Relaxed structures: Ba3SiO

One point defect at a time was put into Ba3SiO: O vacancy; Si vacancy; Ba vacancy (site 1 of 2). The perfect cell has 30 atoms. Its lattice was held, and the atoms relaxed.

Ba3SiO (Imma), relaxed in r2SCAN+rVV10:
{"group": "Imma", "cell": {"a": 7.519, "b": 10.705, "c": 7.537}, "sites": [["Ba", "4e", 0, 0.25, 0.078], ["Ba", "8g", 0.25, 0.0403, 0.75], ["O", "4a", 0, 0, 0], ["Si", "4e", 0, 0.25, 0.5109]]}

A neutral O vacancy in Ba3SiO (Imma), 30-atom cell, spin-polarized, relaxed in r2SCAN:
{"group": "C2/m", "cell": {"a": 13.171, "b": 22.692, "c": 7.574, "beta": 125.1}, "sites": [["Ba", "4i", 0.2359, 0.5, 0.6487], ["Ba", "8j", 0.0423, 0.2508, 0.7916], ["Ba", "8j", 0.0439, 0.0867, 0.7849], ["Ba", "8j", 0.0458, 0.416, 0.7988], ["Ba", "8j", 0.248, 0.3317, 0.3315], ["O", "2d", 0, 0.5, 0.5], ["O", "4g", 0, 0.3332, 0], ["O", "4h", 0, 0.1661, 0.5], ["Si", "4i", 0.2471, 0, 0.7613], ["Si", "8j", 0.2487, 0.1665, 0.2358]]}

A neutral O vacancy in Ba3SiO (Imma), 30-atom cell, spin-polarized, relaxed in PBEsol:
{"group": "C2/m", "cell": {"a": 12.971, "b": 22.373, "c": 7.463, "beta": 125.13}, "sites": [["Ba", "4i", 0.2372, 0.5, 0.6492], ["Ba", "8j", 0.0418, 0.2508, 0.7911], ["Ba", "8j", 0.0448, 0.0864, 0.7868], ["Ba", "8j", 0.0451, 0.4161, 0.7978], ["Ba", "8j", 0.2483, 0.3319, 0.3318], ["O", "2d", 0, 0.5, 0.5], ["O", "4g", 0, 0.3331, 0], ["O", "4h", 0, 0.1656, 0.5], ["Si", "4i", 0.2478, 0, 0.7626], ["Si", "8j", 0.2492, 0.1667, 0.2361]]}

A neutral O vacancy in Ba3SiO (Imma), 30-atom cell, spin-polarized, relaxed in r2SCAN+rVV10:
{"group": "C2/m", "cell": {"a": 13.093, "b": 22.557, "c": 7.537, "beta": 125.15}, "sites": [["Ba", "4i", 0.2368, 0.5, 0.6519], ["Ba", "8j", 0.0413, 0.2508, 0.7905], ["Ba", "8j", 0.0422, 0.0864, 0.7838], ["Ba", "8j", 0.0446, 0.4161, 0.7976], ["Ba", "8j", 0.2481, 0.3318, 0.3297], ["O", "2d", 0, 0.5, 0.5], ["O", "4g", 0, 0.3332, 0], ["O", "4h", 0, 0.1659, 0.5], ["Si", "4i", 0.2469, 0, 0.7598], ["Si", "8j", 0.2485, 0.1663, 0.2363]]}

A neutral Si vacancy in Ba3SiO (Imma), 30-atom cell, spin-polarized, relaxed in r2SCAN:
{"group": "Imm2", "cell": {"a": 10.775, "b": 22.692, "c": 7.574}, "sites": [["Ba", "2a", 0, 0, 0.8313], ["Ba", "2b", 0, 0.5, 0.1424], ["Ba", "4d", 0, 0.1601, 0.1723], ["Ba", "4d", 0, 0.3223, 0.8337], ["Ba", "8e", 0.1983, 0.4194, 0.5091], ["Ba", "8e", 0.208, 0.0874, 0.5153], ["Ba", "8e", 0.2095, 0.255, 0.4788], ["O", "4c", 0.2476, 0.5, 0.2515], ["O", "8e", 0.249, 0.3329, 0.7472], ["Si", "2a", 0, 0, 0.269], ["Si", "4d", 0, 0.169, 0.7398], ["Si", "4d", 0, 0.3371, 0.2621]]}

A neutral Si vacancy in Ba3SiO (Imma), 30-atom cell, spin-polarized, relaxed in PBEsol (doubtful):
{"group": "Imm2", "cell": {"a": 10.609, "b": 22.373, "c": 7.463}, "sites": [["Ba", "2a", 0, 0, 0.1665], ["Ba", "2b", 0, 0.5, 0.8533], ["Ba", "4d", 0, 0.1648, 0.8273], ["Ba", "4d", 0, 0.3255, 0.1671], ["Ba", "8e", 0.2041, 0.0862, 0.4913], ["Ba", "8e", 0.2054, 0.4171, 0.5001], ["Ba", "8e", 0.2087, 0.2521, 0.5083], ["O", "4c", 0.246, 0.5, 0.7512], ["O", "8e", 0.2485, 0.3335, 0.2507], ["Si", "2a", 0, 0, 0.7316], ["Si", "4d", 0, 0.1677, 0.2587], ["Si", "4d", 0, 0.3361, 0.7377]]}

A neutral Si vacancy in Ba3SiO (Imma), 30-atom cell, spin-polarized, relaxed in r2SCAN+rVV10:
{"group": "Imm2", "cell": {"a": 10.705, "b": 22.557, "c": 7.537}, "sites": [["Ba", "2a", 0, 0, 0.1702], ["Ba", "2b", 0, 0.5, 0.8588], ["Ba", "4d", 0, 0.16, 0.8261], ["Ba", "4d", 0, 0.3222, 0.1677], ["Ba", "8e", 0.1985, 0.4197, 0.49], ["Ba", "8e", 0.2088, 0.0876, 0.4843], ["Ba", "8e", 0.2106, 0.2551, 0.5214], ["O", "4c", 0.2471, 0.5, 0.7487], ["O", "8e", 0.2488, 0.333, 0.2529], ["Si", "2a", 0, 0, 0.7314], ["Si", "4d", 0, 0.169, 0.2596], ["Si", "4d", 0, 0.337, 0.739]]}

A neutral Ba vacancy (site 1 of 2) in Ba3SiO (Imma), 30-atom cell, spin-polarized, relaxed in r2SCAN:
{"group": "Imm2", "cell": {"a": 10.775, "b": 22.692, "c": 7.574}, "sites": [["Ba", "2b", 0, 0.5, 0.8284], ["Ba", "4d", 0, 0.168, 0.8214], ["Ba", "4d", 0, 0.3402, 0.1889], ["Ba", "8e", 0.1984, 0.0829, 0.4795], ["Ba", "8e", 0.217, 0.2521, 0.5079], ["Ba", "8e", 0.2327, 0.4217, 0.4984], ["O", "4c", 0.2349, 0.5, 0.7596], ["O", "8e", 0.2454, 0.1646, 0.7482], ["Si", "2a", 0, 0, 0.7562], ["Si", "2b", 0, 0.5, 0.275], ["Si", "4d", 0, 0.1784, 0.2564], ["Si", "4d", 0, 0.3343, 0.741]]}

A neutral Ba vacancy (site 1 of 2) in Ba3SiO (Imma), 30-atom cell, spin-polarized, relaxed in PBEsol:
{"group": "Imm2", "cell": {"a": 10.609, "b": 22.373, "c": 7.463}, "sites": [["Ba", "2a", 0, 0, 0.1652], ["Ba", "4d", 0, 0.1593, 0.8144], ["Ba", "4d", 0, 0.3329, 0.1765], ["Ba", "8e", 0.1954, 0.4171, 0.5197], ["Ba", "8e", 0.2171, 0.2478, 0.4932], ["Ba", "8e", 0.2322, 0.0781, 0.5011], ["O", "4c", 0.2347, 0, 0.2391], ["O", "8e", 0.2455, 0.3357, 0.2533], ["Si", "2a", 0, 0, 0.7196], ["Si", "2b", 0, 0.5, 0.2438], ["Si", "4d", 0, 0.1656, 0.2629], ["Si", "4d", 0, 0.32, 0.7432]]}

A neutral Ba vacancy (site 1 of 2) in Ba3SiO (Imma), 30-atom cell, spin-polarized, relaxed in r2SCAN+rVV10:
{"group": "Imm2", "cell": {"a": 10.705, "b": 22.557, "c": 7.537}, "sites": [["Ba", "2a", 0, 0, 0.1732], ["Ba", "4d", 0, 0.1591, 0.8091], ["Ba", "4d", 0, 0.3312, 0.1801], ["Ba", "8e", 0.1984, 0.4171, 0.5193], ["Ba", "8e", 0.2181, 0.2481, 0.494], ["Ba", "8e", 0.2354, 0.0784, 0.5006], ["O", "4c", 0.2359, 0, 0.2401], ["O", "8e", 0.2457, 0.3354, 0.2525], ["Si", "2a", 0, 0, 0.7255], ["Si", "2b", 0, 0.5, 0.2404], ["Si", "4d", 0, 0.1658, 0.2586], ["Si", "4d", 0, 0.322, 0.745]]}
